Relaxed structures: BiAlS3

Sheets with different numbers of (0001) layers were taken from layered BiAlS3, stacked as in the bulk. Indices refer to the conventional cell of the ordered crystal (P3m1). Each sheet stands free in vacuum, and its atoms and in-plane lattice relaxed.

BiAlS3 (P3m1), relaxed in PBE+D3(BJ) (GPAW):
{"group": "P3m1", "cell": {"a": 3.834, "c": 9.289}, "sites": [["Al", "1b", "1/3", "2/3", 0.6082], ["Bi", "1c", "2/3", "1/3", 0.1767], ["S", "1a", 0, 0, 0.0091], ["S", "1b", "1/3", "2/3", 0.373], ["S", "1c", "2/3", "1/3", 0.7005]]}

A sheet of BiAlS3 (P3m1), 1 layer, relaxed in PBE+D3(BJ) (GPAW):
5
Lattice="3.8231 0 0 -1.9116 3.3109 0 0 0 19.4214" pbc="T T F"
S 0 0 6.477
Bi 1.912 1.104 8.031
S 0 2.207 9.896
Al 0 2.207 12.061
S 1.912 1.104 12.966

A sheet of BiAlS3 (P3m1), 2 layers, relaxed in PBE+D3(BJ) (GPAW):
10
Lattice="3.8242 0 0 -1.9121 3.3119 0 0 0 28.7156" pbc="T T F"
S 0 0 6.423
Bi 1.912 1.104 7.976
S 0 2.208 9.838
Al 0 2.208 12.003
S 1.912 1.104 12.899
S 0 0 15.835
Bi 1.912 1.104 17.384
S 0 2.208 19.247
Al 0 2.208 21.413
S 1.912 1.104 22.316

A sheet of BiAlS3 (P3m1), 3 layers, relaxed in PBE+D3(BJ) (GPAW):
15
Lattice="3.8279 0 0 -1.9139 3.315 0 0 0 38.0098" pbc="T T F"
S 0 0 6.387
Bi 1.914 1.105 7.94
S 0 2.21 9.794
Al 0 2.21 11.965
S 1.914 1.105 12.851
S 0 0 15.787
Bi 1.914 1.105 17.338
S 0 2.21 19.187
Al 0 2.21 21.359
S 1.914 1.105 22.243
S 0 0 25.172
Bi 1.914 1.105 26.722
S 0 2.21 28.575
Al 0 2.21 30.747
S 1.914 1.105 31.639
